Relaxed crystal structures

CsAgZnS2 (Cmme), relaxed in r2SCAN+rVV10:
{"group": "Cmme", "cell": {"a": 5.941, "b": 13.574, "c": 6.363}, "sites": [["Cs", "4g", 0, 0.25, 0.238], ["Ag", "4c", 0, 0, 0], ["Zn", "4b", 0.25, 0, 0.5], ["S", "8m", 0, 0.1006, 0.6954]]}

AgBiSBr2 (Cmcm), relaxed in r2SCAN+rVV10:
{"group": "Cmcm", "cell": {"a": 4.048, "b": 13.956, "c": 9.139}, "sites": [["Ag", "4a", 0, 0, 0], ["Bi", "4c", 0, 0.2979, 0.25], ["S", "4c", 0, 0.923, 0.25], ["Br", "8f", 0, 0.6508, 0.436]]}

CsAgZnTe2 (P21/c), relaxed in r2SCAN+rVV10:
{"group": "P2_1/c", "cell": {"a": 9.348, "b": 12.071, "c": 10.905, "beta": 90.45}, "sites": [["Cs", "4e", 0.129, 0.3238, 0.2414], ["Cs", "4e", 0.6221, 0.3385, 0.2423], ["Zn", "4e", 0.1263, 0.6141, 0.0427], ["Ag", "4e", 0.6226, 0.6375, 0.05], ["Ag", "4e", 0.1043, 0.0419, 0.0998], ["Zn", "4e", 0.6272, 0.0597, 0.1056], ["Te", "4e", 0.137, 0.6696, 0.4741], ["Te", "4e", 0.6252, 0.6376, 0.4779], ["Te", "4e", 0.1187, 0.0451, 0.3614], ["Te", "4e", 0.631, 0.0498, 0.3515]]}

CsAgCdTe2 (P21/c), relaxed in r2SCAN+rVV10:
{"group": "P2_1/c", "cell": {"a": 9.577, "b": 12.379, "c": 11.219, "beta": 89.99}, "sites": [["Cs", "4e", 0.128, 0.3243, 0.2424], ["Cs", "4e", 0.6238, 0.3304, 0.2474], ["Cd", "4e", 0.1255, 0.6153, 0.046], ["Ag", "4e", 0.6268, 0.6311, 0.05], ["Ag", "4e", 0.1171, 0.0428, 0.0973], ["Cd", "4e", 0.6276, 0.0546, 0.1035], ["Te", "4e", 0.1239, 0.6633, 0.4739], ["Te", "4e", 0.6287, 0.6513, 0.4772], ["Te", "4e", 0.1271, 0.0431, 0.3507], ["Te", "4e", 0.6205, 0.0416, 0.3559]]}

RbAgZnTe2 (P21/c), relaxed in r2SCAN+rVV10:
{"group": "P2_1/c", "cell": {"a": 9.186, "b": 11.899, "c": 10.87, "beta": 90.43}, "sites": [["Rb", "4e", 0.1279, 0.3191, 0.2436], ["Rb", "4e", 0.6241, 0.3327, 0.2489], ["Zn", "4e", 0.1277, 0.609, 0.0454], ["Ag", "4e", 0.6222, 0.6337, 0.0525], ["Ag", "4e", 0.1052, 0.0391, 0.0945], ["Zn", "4e", 0.6282, 0.0588, 0.1017], ["Te", "4e", 0.1363, 0.6756, 0.4727], ["Te", "4e", 0.6252, 0.6424, 0.4792], ["Te", "4e", 0.1181, 0.0403, 0.3543], ["Te", "4e", 0.63, 0.0417, 0.3453]]}

RbAgCdS2 (P21/c), relaxed in r2SCAN+rVV10:
{"group": "P2_1/c", "cell": {"a": 8.562, "b": 11.179, "c": 10.188, "beta": 89.88}, "sites": [["Rb", "4e", 0.1291, 0.318, 0.2447], ["Rb", "4e", 0.6233, 0.3321, 0.2481], ["Cd", "4e", 0.1283, 0.6101, 0.0499], ["Ag", "4e", 0.6251, 0.6293, 0.0564], ["Ag", "4e", 0.115, 0.0474, 0.0946], ["Cd", "4e", 0.6326, 0.0582, 0.0994], ["S", "4e", 0.1257, 0.6717, 0.4797], ["S", "4e", 0.6239, 0.6521, 0.4841], ["S", "4e", 0.1239, 0.0368, 0.3475], ["S", "4e", 0.6231, 0.0382, 0.3458]]}

CsAgCdSe2 (P21/c), relaxed in r2SCAN+rVV10:
{"group": "P2_1/c", "cell": {"a": 9.079, "b": 11.742, "c": 10.569, "beta": 90.03}, "sites": [["Cs", "4e", 0.1297, 0.3225, 0.2418], ["Cs", "4e", 0.6226, 0.3349, 0.2451], ["Cd", "4e", 0.1262, 0.6145, 0.0475], ["Ag", "4e", 0.626, 0.6319, 0.0524], ["Ag", "4e", 0.1136, 0.044, 0.0965], ["Cd", "4e", 0.6296, 0.0567, 0.1028], ["Se", "4e", 0.1269, 0.6659, 0.4753], ["Se", "4e", 0.6265, 0.6479, 0.4788], ["Se", "4e", 0.1248, 0.0427, 0.3534], ["Se", "4e", 0.6228, 0.0445, 0.3543]]}

CsAgMgTe2 (P21/c), relaxed in r2SCAN+rVV10:
{"group": "P2_1/c", "cell": {"a": 9.477, "b": 12.351, "c": 11.194, "beta": 90.07}, "sites": [["Cs", "4e", 0.1318, 0.3185, 0.243], ["Cs", "4e", 0.6206, 0.3314, 0.2436], ["Mg", "4e", 0.1261, 0.6087, 0.0429], ["Ag", "4e", 0.6279, 0.6261, 0.0465], ["Ag", "4e", 0.1138, 0.0414, 0.0908], ["Mg", "4e", 0.6306, 0.0536, 0.098], ["Te", "4e", 0.128, 0.669, 0.4765], ["Te", "4e", 0.6257, 0.6498, 0.4791], ["Te", "4e", 0.1224, 0.04, 0.3486], ["Te", "4e", 0.624, 0.0447, 0.3496]]}

BaAgCuTe2 (P21/c), relaxed in r2SCAN+rVV10:
{"group": "P2_1/c", "cell": {"a": 9.034, "b": 11.654, "c": 10.426, "beta": 90.41}, "sites": [["Ba", "4e", 0.122, 0.3106, 0.2508], ["Ba", "4e", 0.6233, 0.3205, 0.2476], ["Cu", "4e", 0.126, 0.6041, 0.0596], ["Ag", "4e", 0.6097, 0.5973, 0.055], ["Ag", "4e", 0.1257, 0.0417, 0.072], ["Cu", "4e", 0.6225, 0.0442, 0.063], ["Te", "4e", 0.1343, 0.6851, 0.4768], ["Te", "4e", 0.6164, 0.6717, 0.4763], ["Te", "4e", 0.1183, 0.0273, 0.3427], ["Te", "4e", 0.6427, 0.0326, 0.3156]]}

RbAgZnS2 (P21/c), relaxed in r2SCAN+rVV10:
{"group": "P2_1/c", "cell": {"a": 8.306, "b": 10.789, "c": 9.848, "beta": 90.65}, "sites": [["Rb", "4e", 0.1269, 0.3211, 0.2454], ["Rb", "4e", 0.6232, 0.3397, 0.2442], ["Zn", "4e", 0.1286, 0.6095, 0.0466], ["Ag", "4e", 0.6157, 0.6335, 0.0562], ["Ag", "4e", 0.107, 0.0493, 0.1001], ["Zn", "4e", 0.6325, 0.062, 0.0984], ["S", "4e", 0.1407, 0.6783, 0.4785], ["S", "4e", 0.6179, 0.6378, 0.4833], ["S", "4e", 0.1156, 0.0412, 0.3628], ["S", "4e", 0.6387, 0.0486, 0.3371]]}

CsAgZnTe2 (I-4m2), relaxed in r2SCAN+rVV10:
{"group": "I-4m2", "cell": {"a": 4.471, "c": 15.624}, "sites": [["Cs", "2a", 0, 0, 0], ["Ag", "2c", 0, 0.5, 0.25], ["Zn", "2d", 0, 0.5, 0.75], ["Te", "4e", 0, 0, 0.3573]]}

CsAgZnTe2 (Cmme), relaxed in r2SCAN+rVV10:
{"group": "Cmme", "cell": {"a": 6.373, "b": 15.421, "c": 6.376}, "sites": [["Cs", "4g", 0, 0.25, 0.2305], ["Ag", "4a", 0.25, 0, 0], ["Zn", "4b", 0.25, 0, 0.5], ["Te", "8m", 0, 0.106, 0.7242]]}

CsAgZnTe2 (Cmme), relaxed in r2SCAN+rVV10:
{"group": "Cmme", "cell": {"a": 6.443, "b": 14.922, "c": 7.053}, "sites": [["Cs", "4g", 0, 0.25, 0.2312], ["Ag", "4c", 0, 0, 0], ["Zn", "4b", 0.25, 0, 0.5], ["Te", "8m", 0, 0.1069, 0.7038]]}
